Relaxed structures: Fm-3m Ir(111) on Fm-3m Rb2PtCl6(111)

7 cells of Ir(111) on 1 of Rb2PtCl6(111), with [3-1-2] along [10-1]; the film is strained by −3.0% and −3.0% in the plane and +1.7% along its normal. The learned potential PET-MAD placed the film on the substrate, for up to three pairs of terminations. DFT then relaxed up to 6 Å on each side of the interface, with the rest of the substrate held and the rest of the film rigid, and the same atoms of each slab alone.

The interface (24 Cl, 42 Ir, 4 Pt and 8 Rb atoms), relaxed in r2SCAN+rVV10:
78
Lattice="6.9548 0 0 -3.4774 6.0231 0 0 0 48" pbc="T T F"
Cl 1.659 0.958 7.104
Cl 5.301 0.956 7.104
Cl 3.479 4.114 7.101
Rb 0.005 4.013 7.206
Pt 0.004 0.002 8.444
Cl 0.001 1.897 9.815
Cl -1.833 5.077 9.814
Cl 1.839 5.073 9.812
Rb 3.481 2.01 9.912
Rb 0 0 12.755
Cl 3.477 0.103 12.827
Cl 1.828 2.96 12.827
Cl 5.127 2.96 12.827
Pt 3.477 2.008 14.174
Cl 1.828 1.055 15.521
Cl 5.127 1.055 15.521
Cl 3.477 3.913 15.521
Rb 0 4.015 15.594
Rb 3.477 2.008 18.433
Cl 0 2.111 18.506
Cl -1.65 4.968 18.506
Cl 1.65 4.968 18.506
Pt 0 4.015 19.853
Cl -1.65 3.063 21.2
Cl 1.65 3.063 21.2
Cl 0 5.92 21.2
Rb 0 0 21.273
Rb 0.004 4.005 24.013
Cl 5.247 0.813 24.249
Cl 1.578 1.057 24.245
Cl 3.621 4.109 24.244
Pt 3.483 6.008 25.683
Rb 3.481 1.993 26.562
Cl -0.21 1.871 27.163
Cl 1.954 4.876 27.162
Cl -1.729 5.246 27.156
Ir -0.49 1.437 29.594
Ir 2.484 4.848 29.59
Ir -1.962 5.718 29.589
Ir 3.987 0.562 29.765
Ir 2 2.276 29.764
Ir 4.475 3.139 29.763
Ir 0.011 4.002 29.754
Ir -3.468 6.007 31.838
Ir 2.486 0.837 31.92
Ir 4.987 1.703 31.918
Ir 0.504 2.562 31.939
Ir 2.987 3.437 31.917
Ir -1.481 4.29 31.939
Ir 1.006 5.146 31.938
Ir 5.481 0.274 34.151
Ir 1.005 1.131 34.152
Ir 3.489 1.994 34.158
Ir -0.98 2.851 34.163
Ir 1.505 3.717 34.164
Ir 3.984 4.577 34.152
Ir -0.488 5.437 34.164
Ir 3.983 0.561 36.416
Ir -0.488 1.421 36.416
Ir 1.996 2.281 36.416
Ir 4.48 3.142 36.416
Ir 0.009 4.002 36.416
Ir 2.493 4.863 36.416
Ir -1.978 5.723 36.416
Ir 2.495 0.849 38.647
Ir 4.979 1.709 38.647
Ir 0.508 2.57 38.647
Ir 2.992 3.43 38.647
Ir -1.479 4.291 38.647
Ir 1.005 5.151 38.647
Ir -3.466 6.011 38.647
Ir 5.476 0.274 40.855
Ir 1.005 1.134 40.855
Ir 3.488 1.995 40.855
Ir -0.983 2.855 40.855
Ir 1.501 3.715 40.855
Ir 3.985 4.576 40.855
Ir -0.486 5.436 40.855

The slab of Fm-3m Rb2PtCl6(111) alone (24 Cl, 4 Pt and 8 Rb atoms), relaxed in r2SCAN+rVV10:
36
Lattice="6.9548 0 0 -3.4774 6.0231 0 0 0 33.6" pbc="T T F"
Cl 1.659 0.958 6.888
Cl 5.301 0.956 6.889
Cl 3.479 4.114 6.886
Rb 0.005 4.013 6.991
Pt 0.004 0.002 8.229
Cl 0.001 1.897 9.6
Cl -1.833 5.077 9.598
Cl 1.839 5.073 9.597
Rb 3.481 2.01 9.697
Rb 0 0 12.54
Cl 3.477 0.103 12.612
Cl 1.828 2.96 12.612
Cl 5.127 2.96 12.612
Pt 3.477 2.008 13.959
Cl 1.828 1.055 15.306
Cl 5.127 1.055 15.306
Cl 3.477 3.913 15.306
Rb 0 4.015 15.379
Rb 3.477 2.008 18.218
Cl 0 2.111 18.291
Cl -1.65 4.968 18.291
Cl 1.65 4.968 18.291
Pt 0 4.015 19.638
Cl -1.65 3.063 20.985
Cl 1.65 3.063 20.985
Cl 0 5.92 20.985
Rb 0 0 21.057
Rb -0.002 4.014 23.907
Cl 1.639 0.948 23.985
Cl 5.308 0.948 23.983
Cl 3.475 4.125 23.984
Pt 6.95 0 25.349
Rb 3.471 2.008 26.598
Cl -0.006 1.91 26.682
Cl -1.829 5.067 26.684
Cl 1.817 5.067 26.681

The strained slab of Fm-3m Ir(111) alone (42 Ir atoms), relaxed in r2SCAN+rVV10:
42
Lattice="6.9548 0 0 -3.4774 6.0231 0 0 0 25.6" pbc="T T F"
Ir 3.981 0.558 7.223
Ir -0.49 1.418 7.223
Ir 1.994 2.279 7.223
Ir 4.478 3.139 7.223
Ir 0.007 3.999 7.223
Ir 2.491 4.86 7.223
Ir -1.98 5.72 7.223
Ir 2.489 0.845 9.433
Ir 4.972 1.705 9.433
Ir 0.502 2.566 9.433
Ir 2.985 3.426 9.433
Ir -1.486 4.287 9.433
Ir 0.998 5.147 9.433
Ir 3.482 6.007 9.433
Ir 5.476 0.272 11.675
Ir 1.005 1.132 11.675
Ir 3.489 1.992 11.675
Ir -0.982 2.853 11.675
Ir 1.502 3.713 11.675
Ir 3.985 4.574 11.675
Ir -0.486 5.434 11.675
Ir 3.979 0.56 13.93
Ir -0.492 1.42 13.93
Ir 1.992 2.281 13.93
Ir 4.476 3.141 13.93
Ir 0.005 4.002 13.93
Ir 2.489 4.862 13.93
Ir -1.982 5.723 13.93
Ir 2.492 0.848 16.161
Ir 4.975 1.709 16.161
Ir 0.504 2.569 16.161
Ir 2.988 3.429 16.161
Ir -1.483 4.29 16.161
Ir 1.001 5.15 16.161
Ir -3.47 6.011 16.161
Ir 5.472 0.273 18.369
Ir 1.001 1.133 18.369
Ir 3.485 1.994 18.369
Ir -0.986 2.854 18.369
Ir 1.497 3.715 18.369
Ir 3.981 4.575 18.369
Ir -0.49 5.436 18.369
